Relaxed structures: F-43m AlSb(110) on R-3m CuAlO2(01-12)

2 cells of AlSb(110) on 3 of CuAlO2(01-12), with [001] along [01-1-1]; the film is strained by −2.5% and −4.6% in the plane and +2.8% along its normal. The learned potential PET-MAD placed the film on the substrate, for up to three pairs of terminations. DFT then relaxed up to 6 Å on each side of the interface, with the rest of the substrate held and the rest of the film rigid, and the same atoms of each slab alone.

The strained slab of F-43m AlSb(110) alone (22 Al and 22 Sb atoms), relaxed in r2SCAN+rVV10:
44
Lattice="0 5.8806 0 -8.5029 0 0 0 0 36" pbc="T T F"
Sb -8.496 0.763 6.482
Sb -4.245 0.763 6.482
Al -6.37 5.374 7.322
Al -2.119 5.374 7.322
Al -8.494 1.897 8.916
Al -4.242 1.897 8.916
Sb -6.368 3.445 9.095
Sb -2.116 3.446 9.094
Sb -8.492 0.547 11.239
Sb -4.241 0.547 11.239
Al -6.367 4.891 11.316
Al -2.115 4.891 11.316
Al -8.491 1.925 13.519
Al -4.239 1.925 13.519
Sb -6.366 3.45 13.519
Sb -2.114 3.45 13.519
Sb -8.491 0.509 15.76
Sb -4.24 0.509 15.76
Al -6.365 4.866 15.76
Al -2.114 4.866 15.76
Al -8.491 1.925 18.001
Al -4.239 1.925 18.001
Sb -6.366 3.45 18.001
Sb -2.114 3.45 18.001
Sb -8.491 0.509 20.241
Sb -4.24 0.509 20.241
Al -6.365 4.866 20.241
Al -2.114 4.866 20.241
Al -8.491 1.925 22.482
Al -4.239 1.925 22.482
Sb -6.366 3.45 22.482
Sb -2.114 3.45 22.482
Al -6.369 4.896 24.678
Al -2.117 4.896 24.678
Sb -8.493 0.545 24.754
Sb -4.242 0.545 24.754
Sb -6.365 3.45 26.888
Sb -2.114 3.45 26.888
Al -8.491 1.902 27.078
Al -4.239 1.902 27.078
Al -6.379 5.396 28.636
Al -2.128 5.396 28.636
Sb -4.251 0.758 29.498
Sb 0.001 0.758 29.498
